Relaxed structures: P42/mnm ZnSb2O6(100) on Fm-3m PbTe(100)

1 cell of ZnSb2O6(100) on 2 of PbTe(100), with [010] along [011]; the film is strained by −1.0% and −1.4% in the plane and +1.5% along its normal. The learned potential PET-MAD placed the film on the substrate, for up to three pairs of terminations. DFT then relaxed up to 6 Å on each side of the interface, with the rest of the substrate held and the rest of the film rigid, and the same atoms of each slab alone.

The interface (48 O, 14 Pb, 16 Sb, 14 Te and 8 Zn atoms), relaxed in r2SCAN+rVV10:
100
Lattice="4.6017 0 0 0 9.2034 0 0 0 53.76" pbc="T T F"
Te 2.296 2.303 6.561
Te 2.296 6.905 6.561
Pb 4.596 0.011 6.71
Pb 4.596 4.613 6.71
Pb 2.304 2.302 9.683
Pb 2.304 6.903 9.683
Te 0 4.597 9.782
Te 0 9.199 9.782
Pb 0 0 13.075
Te 2.301 2.301 13.075
Pb 0 4.602 13.075
Te 2.301 6.902 13.075
Te 0 0 16.329
Pb 2.301 2.301 16.329
Te 0 4.602 16.329
Pb 2.301 6.902 16.329
Pb 0 0 19.583
Te 2.301 2.301 19.583
Pb 0 4.602 19.583
Te 2.301 6.902 19.583
Pb 2.332 6.887 22.701
Te 0.024 9.177 22.742
Te 0.027 4.615 22.841
Pb 2.321 2.277 22.876
Te 2.357 2.243 26.007
Pb 0.106 9.114 26.095
Pb 0.084 4.331 26.203
Te 2.402 6.991 26.674
O 4.375 3.147 28.421
O 4.537 9.082 28.456
O 0.084 5.91 28.683
Sb 3.665 7.553 29.288
Zn 3.791 1.446 29.369
Sb 3.769 4.466 29.637
O 2.664 5.978 30.226
O 2.614 9.006 30.211
O 2.622 2.983 30.303
O 0.33 7.574 30.868
O 0.424 1.409 30.981
O 0.408 4.382 31.087
Sb 1.354 9.008 31.745
Zn 1.397 6.01 31.831
Sb 1.414 2.884 31.875
O 2.321 1.324 32.648
O 2.389 4.376 32.716
O 2.352 7.574 32.693
O 0.077 2.944 33.327
O 0.01 5.979 33.327
O 0.059 8.981 33.266
Zn 3.702 1.376 34.184
Sb 3.702 4.429 34.185
Sb 3.7 7.525 34.184
O 2.764 2.956 35.111
O 2.803 5.977 35.058
O 2.76 8.999 35.107
O 0.461 4.396 35.63
O 0.46 7.558 35.63
O 0.501 1.377 35.681
Sb 1.401 2.924 36.554
Zn 1.4 5.978 36.554
Sb 1.4 9.032 36.553
O 2.3 1.375 37.426
O 2.341 4.398 37.478
O 2.34 7.558 37.476
O 0.04 2.957 37.999
O 4.6 5.978 38.05
O 0.037 8.998 37.997
Zn 3.702 1.376 38.923
Sb 3.702 4.429 38.923
Sb 3.7 7.525 38.923
O 2.764 2.956 39.849
O 2.803 5.977 39.796
O 2.76 8.999 39.846
O 0.501 1.377 40.42
O 0.461 4.396 40.369
O 0.46 7.558 40.369
Sb 1.401 2.924 41.293
Zn 1.4 5.978 41.292
Sb 1.4 9.032 41.291
O 2.313 1.376 42.152
O 2.356 4.4 42.197
O 2.357 7.557 42.195
O 0.059 2.969 42.766
O 0.007 5.978 42.822
O 0.059 8.987 42.766
Zn 3.733 1.377 43.626
Sb 3.684 4.44 43.677
Sb 3.684 7.516 43.677
O 2.683 2.933 44.499
O 2.721 5.977 44.538
O 2.682 9.023 44.497
O 0.302 4.361 45.217
O 0.302 7.594 45.218
O 0.339 1.375 45.312
Sb 1.453 2.93 46.007
Sb 1.455 9.023 46.007
Zn 1.593 5.978 46.288
O 2.201 1.377 46.985
O 2.012 4.303 47.155
O 2.019 7.652 47.154

The slab of Fm-3m PbTe(100) alone (14 Pb and 14 Te atoms), relaxed in r2SCAN+rVV10:
28
Lattice="4.6017 0 0 0 9.2034 0 0 0 33.6" pbc="T T F"
Te 2.296 2.303 7.033
Te 2.296 6.905 7.033
Pb 4.596 0.011 7.183
Pb 4.596 4.613 7.183
Pb 2.304 2.302 10.155
Pb 2.304 6.903 10.155
Te 0 4.597 10.254
Te 0 9.199 10.254
Pb 0 0 13.547
Te 2.301 2.301 13.547
Pb 0 4.602 13.547
Te 2.301 6.902 13.547
Te 0 0 16.801
Pb 2.301 2.301 16.801
Te 0 4.602 16.801
Pb 2.301 6.902 16.801
Pb 0 0 20.055
Te 2.301 2.301 20.055
Pb 0 4.602 20.055
Te 2.301 6.902 20.055
Te 4.599 4.593 23.329
Te 4.599 9.194 23.329
Pb 2.299 2.292 23.435
Pb 2.299 6.893 23.435
Pb 4.598 4.589 26.379
Pb 4.598 9.19 26.379
Te 2.297 2.29 26.552
Te 2.297 6.892 26.552

The strained slab of P42/mnm ZnSb2O6(100) alone (48 O, 16 Sb and 8 Zn atoms), relaxed in r2SCAN+rVV10:
72
Lattice="4.6017 0 0 0 9.2034 0 0 0 32" pbc="T T F"
O 4.338 3.061 6.599
O 4.336 8.891 6.599
O 4.526 5.976 6.79
Zn 3.941 1.375 7.443
Sb 3.766 4.425 7.746
Sb 3.766 7.527 7.746
O 2.652 5.976 8.437
O 2.615 3.002 8.532
O 2.615 8.95 8.532
O 0.438 1.375 9.205
O 0.388 4.412 9.249
O 0.388 7.54 9.249
Sb 1.397 2.913 10.065
Zn 1.448 5.976 10.117
Sb 1.397 9.039 10.065
O 2.318 1.375 10.919
O 2.373 4.379 10.983
O 2.373 7.573 10.982
O 0.072 2.957 11.545
O 0.071 8.995 11.545
O 0.022 5.976 11.591
Zn 3.715 1.375 12.447
Sb 3.716 4.428 12.447
Sb 3.714 7.524 12.447
O 2.817 5.976 13.32
O 2.778 2.955 13.373
O 2.774 8.998 13.369
O 0.514 1.376 13.944
O 0.474 4.395 13.892
O 0.473 7.557 13.893
Sb 1.415 2.923 14.816
Zn 1.413 5.977 14.816
Sb 1.413 9.031 14.815
O 2.314 1.374 15.688
O 2.354 4.397 15.74
O 2.354 7.557 15.738
O 0.053 2.955 16.261
O 0.012 5.977 16.312
O 0.05 8.997 16.259
Zn 3.715 1.375 17.185
Sb 3.716 4.428 17.185
Sb 3.714 7.524 17.185
O 2.778 2.955 18.111
O 2.817 5.976 18.058
O 2.774 8.998 18.108
O 0.474 4.395 18.631
O 0.473 7.557 18.631
O 0.514 1.376 18.682
Sb 1.415 2.923 19.555
Zn 1.413 5.977 19.554
Sb 1.413 9.031 19.553
O 2.327 1.375 20.414
O 2.37 4.399 20.459
O 2.371 7.556 20.457
O 0.073 2.968 21.028
O 0.072 8.986 21.028
O 0.021 5.977 21.085
Zn 3.747 1.376 21.888
Sb 3.697 4.439 21.939
Sb 3.697 7.515 21.939
O 2.696 2.931 22.762
O 2.735 5.976 22.8
O 2.695 9.022 22.759
O 0.316 4.359 23.479
O 0.316 7.593 23.48
O 0.352 1.374 23.574
Sb 1.467 2.929 24.269
Sb 1.469 9.022 24.269
Zn 1.607 5.977 24.55
O 2.215 1.375 25.247
O 2.026 4.302 25.418
O 2.033 7.651 25.416
